Relaxed structures from a DFT study of the fcc Cu(111) / 1 atomic plane of hcp Ru(0001) / fcc Cu(111) junction

They can include metastable forms and reference structures, such as a clean host or a free molecule. Learned potentials proposed many of the starting structures, and made any amorphous part.

The stack (Cu40Ru4), relaxed in r2SCAN under constraints:
44
Lattice="5.0567 0 0 -2.5284 4.3793 0 0 0 35" pbc="T T F"
Cu 0 1.46 6.5
Cu 2.528 1.46 6.5
Cu -1.264 3.649 6.5
Cu 1.264 3.649 6.5
Cu 1.264 0.73 8.564
Cu 3.793 0.73 8.564
Cu 0 2.92 8.564
Cu 2.528 2.92 8.564
Cu 1.264 2.184 10.621
Cu 3.793 2.184 10.621
Cu 0 4.374 10.621
Cu 2.529 4.374 10.621
Cu 0 1.45 12.685
Cu 2.529 1.45 12.685
Cu -1.264 3.64 12.686
Cu 1.265 3.639 12.685
Cu 1.265 0.724 14.748
Cu 3.794 0.723 14.747
Cu 0.001 2.913 14.747
Cu 2.529 2.913 14.747
Ru 0.002 0 16.954
Ru 2.531 0 16.954
Ru -1.262 2.19 16.953
Ru 1.266 2.19 16.956
Cu 0.001 1.465 19.162
Cu 2.529 1.465 19.161
Cu -1.263 3.655 19.161
Cu 1.265 3.655 19.162
Cu 1.264 0.738 21.223
Cu 3.792 0.738 21.224
Cu 0 2.928 21.223
Cu 2.528 2.928 21.223
Cu -0.001 0.004 23.288
Cu 2.527 0.004 23.288
Cu -1.265 2.193 23.288
Cu 1.263 2.193 23.288
Cu -0.002 1.458 25.345
Cu 2.526 1.458 25.345
Cu -1.266 3.648 25.345
Cu 1.262 3.648 25.345
Cu 1.262 0.728 27.409
Cu 3.791 0.728 27.409
Cu -0.002 2.918 27.409
Cu 2.526 2.918 27.409

The stack (Cu40Ru4), relaxed in r2SCAN under constraints:
44
Lattice="5.0567 0 0 -2.5284 4.3793 0 0 0 35" pbc="T T F"
Cu 0 1.46 6.5
Cu 2.528 1.46 6.5
Cu -1.264 3.649 6.5
Cu 1.264 3.649 6.5
Cu 1.264 0.73 8.564
Cu 3.793 0.73 8.564
Cu 0 2.92 8.564
Cu 2.528 2.92 8.564
Cu 0.005 0 10.638
Cu -1.259 2.189 10.638
Cu 1.255 2.181 10.603
Cu -0.009 4.37 10.603
Cu 2.504 1.439 12.627
Cu 1.239 3.628 12.627
Cu 0.017 1.461 12.755
Cu -1.247 3.65 12.755
Cu 3.674 0.66 14.609
Cu 2.41 2.849 14.609
Cu 1.157 0.666 15.02
Cu -0.107 2.856 15.02
Ru 3.069 1.771 16.789
Ru 1.805 3.96 16.789
Ru 0.543 1.772 17.462
Ru -0.721 3.962 17.462
Cu 3.718 0.686 19.231
Cu 2.454 2.875 19.232
Cu 1.201 0.692 19.642
Cu -0.063 2.882 19.642
Cu 3.593 2.077 21.495
Cu 2.329 4.267 21.495
Cu 1.106 2.1 21.625
Cu -0.159 4.29 21.625
Cu -0.188 1.346 23.613
Cu 2.355 1.356 23.649
Cu -1.453 3.536 23.613
Cu 1.09 3.545 23.649
Cu 1.082 0.615 25.687
Cu 3.61 0.615 25.687
Cu -0.183 2.804 25.687
Cu 2.346 2.804 25.687
Cu 1.082 2.074 27.752
Cu 3.61 2.074 27.752
Cu -0.183 4.264 27.752
Cu 2.346 4.264 27.752

The stack (Cu40Ru4), relaxed in r2SCAN under constraints:
44
Lattice="5.0567 0 0 -2.5284 4.3793 0 0 0 35" pbc="T T F"
Cu 0 1.46 6.5
Cu 2.528 1.46 6.5
Cu -1.264 3.649 6.5
Cu 1.264 3.649 6.5
Cu 1.264 0.73 8.564
Cu 3.793 0.73 8.564
Cu 0 2.92 8.564
Cu 2.528 2.92 8.564
Cu 1.265 2.185 10.621
Cu 3.793 2.185 10.621
Cu 0 4.375 10.621
Cu 2.529 4.375 10.621
Cu 0.001 1.45 12.686
Cu 2.529 1.45 12.686
Cu -1.263 3.639 12.686
Cu 1.265 3.639 12.686
Cu 1.266 0.724 14.748
Cu 3.794 0.724 14.748
Cu 0.002 2.913 14.748
Cu 2.53 2.913 14.748
Ru -1.261 2.189 16.956
Ru 1.267 2.189 16.956
Ru -2.526 4.378 16.955
Ru 0.003 4.379 16.956
Cu 0.002 1.466 19.168
Cu 2.53 1.466 19.168
Cu -1.263 3.655 19.168
Cu 1.266 3.655 19.168
Cu 0.001 0.001 21.233
Cu 2.529 0.001 21.234
Cu -1.263 2.19 21.233
Cu 1.265 2.19 21.233
Cu 1.264 0.734 23.299
Cu 3.793 0.734 23.299
Cu 0 2.924 23.299
Cu 2.529 2.924 23.299
Cu 0 1.47 25.355
Cu 2.528 1.47 25.355
Cu -1.265 3.66 25.355
Cu 1.264 3.66 25.355
Cu 0 0.01 27.419
Cu 2.528 0.01 27.419
Cu -1.265 2.2 27.419
Cu 1.264 2.2 27.419

The stack (Cu40Ru4), relaxed in r2SCAN under constraints:
44
Lattice="5.0567 0 0 -2.5284 4.3793 0 0 0 35" pbc="T T F"
Cu 0 1.46 6.5
Cu 2.528 1.46 6.5
Cu -1.264 3.649 6.5
Cu 1.264 3.649 6.5
Cu 1.264 0.73 8.564
Cu 3.793 0.73 8.564
Cu 0 2.92 8.564
Cu 2.528 2.92 8.564
Cu 1.265 2.185 10.621
Cu 3.793 2.185 10.621
Cu 0 4.375 10.621
Cu 2.529 4.375 10.621
Cu 0.001 1.453 12.686
Cu 2.529 1.453 12.686
Cu -1.263 3.643 12.686
Cu 1.265 3.643 12.686
Cu 1.266 0.73 14.752
Cu 3.794 0.73 14.751
Cu 0.001 2.919 14.752
Cu 2.53 2.919 14.751
Ru 0.002 1.453 16.965
Ru 2.53 1.454 16.963
Ru -1.263 3.643 16.964
Ru 1.266 3.643 16.962
Cu 1.266 2.178 19.171
Cu 3.794 2.178 19.172
Cu 0.001 4.368 19.171
Cu 2.53 4.368 19.172
Cu 1.265 0.716 21.233
Cu 3.793 0.716 21.234
Cu 0.001 2.905 21.233
Cu 2.529 2.905 21.234
Cu 0.001 1.452 23.298
Cu 2.529 1.452 23.298
Cu -1.264 3.641 23.298
Cu 1.265 3.641 23.298
Cu 1.264 2.188 25.355
Cu 3.793 2.188 25.355
Cu 0 4.377 25.355
Cu 2.529 4.377 25.355
Cu 1.264 0.728 27.419
Cu 3.793 0.728 27.419
Cu 0 2.917 27.419
Cu 2.529 2.917 27.419

The stack (Cu40Ru4), relaxed in r2SCAN under constraints:
44
Lattice="5.0567 0 0 -2.5284 4.3793 0 0 0 35" pbc="T T F"
Cu 0 1.46 6.5
Cu 2.528 1.46 6.5
Cu -1.264 3.649 6.5
Cu 1.264 3.649 6.5
Cu 1.264 0.73 8.564
Cu 3.793 0.73 8.564
Cu 0 2.92 8.564
Cu 2.528 2.92 8.564
Cu 1.264 2.184 10.622
Cu 3.793 2.184 10.622
Cu 0 4.373 10.622
Cu 2.528 4.373 10.622
Cu 0 1.448 12.687
Cu 2.528 1.448 12.687
Cu -1.264 3.638 12.687
Cu 1.264 3.638 12.688
Cu 1.264 0.726 14.753
Cu 3.793 0.726 14.753
Cu 0 2.915 14.753
Cu 2.529 2.915 14.753
Ru 0 0.005 16.969
Ru 2.528 0.005 16.968
Ru -1.264 2.195 16.971
Ru 1.265 2.195 16.971
Cu 1.264 0.725 19.192
Cu 3.793 0.726 19.192
Cu 0 2.915 19.192
Cu 2.529 2.915 19.192
Cu 0 0 21.261
Cu 2.528 0 21.261
Cu -1.264 2.189 21.261
Cu 1.264 2.189 21.261
Cu 0 1.454 23.327
Cu 2.528 1.454 23.327
Cu -1.264 3.643 23.327
Cu 1.264 3.643 23.327
Cu 1.264 0.716 25.384
Cu 3.792 0.716 25.384
Cu 0 2.905 25.384
Cu 2.528 2.905 25.384
Cu 1.264 2.175 27.449
Cu 3.792 2.175 27.449
Cu 0 4.365 27.449
Cu 2.528 4.365 27.449

The stack (Cu40Ru4), relaxed in r2SCAN under constraints:
44
Lattice="5.0567 0 0 -2.5284 4.3793 0 0 0 35" pbc="T T F"
Cu 0 1.46 6.5
Cu 2.528 1.46 6.5
Cu -1.264 3.649 6.5
Cu 1.264 3.649 6.5
Cu 1.264 0.73 8.564
Cu 3.793 0.73 8.564
Cu 0 2.92 8.564
Cu 2.528 2.92 8.564
Cu 1.265 2.181 10.622
Cu 3.793 2.181 10.622
Cu 0 4.37 10.622
Cu 2.529 4.37 10.622
Cu 0.001 1.444 12.688
Cu 2.529 1.444 12.688
Cu -1.263 3.634 12.688
Cu 1.265 3.634 12.688
Cu 1.266 0.718 14.757
Cu 3.795 0.718 14.757
Cu 0.002 2.907 14.757
Cu 2.53 2.907 14.757
Ru 0.002 1.438 16.979
Ru 2.531 1.438 16.978
Ru -1.262 3.627 16.979
Ru 1.266 3.627 16.979
Cu 1.266 0.718 19.196
Cu 3.795 0.718 19.196
Cu 0.002 2.907 19.196
Cu 2.53 2.907 19.196
Cu -1.263 2.187 21.262
Cu 1.266 2.187 21.262
Cu -2.527 4.376 21.262
Cu 0.002 4.376 21.262
Cu 0.001 1.452 23.327
Cu 2.53 1.452 23.327
Cu -1.263 3.642 23.327
Cu 1.265 3.642 23.327
Cu 1.265 0.717 25.385
Cu 3.794 0.717 25.385
Cu 0.001 2.907 25.385
Cu 2.529 2.907 25.385
Cu 1.265 2.177 27.449
Cu 3.794 2.177 27.449
Cu 0.001 4.367 27.449
Cu 2.529 4.367 27.449

The stack (Cu40Ru4, net moment 1.5 μB), relaxed in r2SCAN under constraints:
44
Lattice="5.0567 0 0 -2.5284 4.3793 0 0 0 35" pbc="T T F"
Cu 0 1.46 6.5
Cu 2.528 1.46 6.5
Cu -1.264 3.649 6.5
Cu 1.264 3.649 6.5
Cu 1.264 0.73 8.564
Cu 3.793 0.73 8.564
Cu 0 2.92 8.564
Cu 2.528 2.92 8.564
Cu 1.265 2.185 10.621
Cu 3.793 2.185 10.621
Cu 0 4.375 10.621
Cu 2.529 4.375 10.621
Cu 0.001 1.45 12.686
Cu 2.529 1.45 12.686
Cu -1.263 3.639 12.686
Cu 1.265 3.639 12.686
Cu 1.266 0.724 14.748
Cu 3.794 0.724 14.748
Cu 0.002 2.913 14.748
Cu 2.53 2.913 14.748
Ru -1.261 2.189 16.956
Ru 1.267 2.189 16.956
Ru -2.526 4.378 16.955
Ru 0.003 4.379 16.956
Cu 0.002 1.466 19.168
Cu 2.53 1.466 19.168
Cu -1.263 3.655 19.168
Cu 1.266 3.655 19.168
Cu 0.001 0.001 21.233
Cu 2.529 0.001 21.234
Cu -1.263 2.19 21.233
Cu 1.265 2.19 21.233
Cu 1.264 0.734 23.299
Cu 3.793 0.734 23.299
Cu 0 2.924 23.299
Cu 2.529 2.924 23.299
Cu 0 1.47 25.355
Cu 2.528 1.47 25.355
Cu -1.265 3.66 25.355
Cu 1.264 3.66 25.355
Cu 0 0.01 27.419
Cu 2.528 0.01 27.419
Cu -1.265 2.2 27.419
Cu 1.264 2.2 27.419

One of the parted halves (Cu20Ru4), relaxed in r2SCAN with the first 8 atoms held:
24
Lattice="5.0567 0 0 -2.5284 4.3793 0 0 0 35" pbc="T T F"
Cu 0 1.46 6.5
Cu 2.528 1.46 6.5
Cu -1.264 3.649 6.5
Cu 1.264 3.649 6.5
Cu 1.264 0.73 8.564
Cu 3.793 0.73 8.564
Cu 0 2.92 8.564
Cu 2.528 2.92 8.564
Cu 1.266 2.183 10.622
Cu 3.795 2.183 10.622
Cu 0.002 4.372 10.622
Cu 2.53 4.372 10.622
Cu 0.005 1.447 12.684
Cu 2.534 1.447 12.684
Cu -1.26 3.637 12.684
Cu 1.269 3.637 12.684
Cu 1.272 0.725 14.758
Cu 3.8 0.725 14.758
Cu 0.008 2.914 14.758
Cu 2.536 2.915 14.758
Ru 0.009 0.003 16.937
Ru 2.538 0.002 16.936
Ru -1.255 2.192 16.937
Ru 1.274 2.192 16.936

One of the parted halves (Cu20Ru4, net moment 1.7 μB), relaxed in r2SCAN with the first 8 atoms held:
24
Lattice="5.0567 0 0 -2.5284 4.3793 0 0 0 35" pbc="T T F"
Cu 0 1.46 6.5
Cu 2.528 1.46 6.5
Cu -1.264 3.649 6.5
Cu 1.264 3.649 6.5
Cu 1.264 0.73 8.564
Cu 3.793 0.73 8.564
Cu 0 2.92 8.564
Cu 2.528 2.92 8.564
Cu -1.26 2.184 10.622
Cu 1.269 2.184 10.622
Cu -2.524 4.374 10.622
Cu 0.005 4.373 10.622
Cu 0.009 1.449 12.684
Cu 2.538 1.449 12.684
Cu -1.255 3.639 12.685
Cu 1.273 3.639 12.685
Cu 1.278 0.729 14.758
Cu 3.806 0.729 14.758
Cu 0.014 2.918 14.759
Cu 2.542 2.918 14.758
Ru 0.017 0.006 16.935
Ru 2.545 0.007 16.94
Ru -1.247 2.196 16.941
Ru 1.281 2.196 16.941

One of the parted halves (Cu20), relaxed in r2SCAN with the first 8 atoms held:
20
Lattice="5.0567 0 0 -2.5284 4.3793 0 0 0 35" pbc="T T F"
Cu -0.002 1.458 25.345
Cu 2.526 1.458 25.345
Cu -1.266 3.648 25.345
Cu 1.262 3.648 25.345
Cu 1.262 0.728 27.409
Cu 3.791 0.728 27.409
Cu -0.002 2.918 27.409
Cu 2.526 2.918 27.409
Cu -0.001 1.463 19.179
Cu 2.528 1.463 19.18
Cu -1.265 3.653 19.18
Cu 1.263 3.653 19.18
Cu 1.262 0.739 21.225
Cu 3.79 0.739 21.225
Cu -0.002 2.928 21.226
Cu 2.527 2.929 21.226
Cu -0.002 0.004 23.285
Cu 2.526 0.003 23.285
Cu -1.266 2.193 23.285
Cu 1.263 2.193 23.286
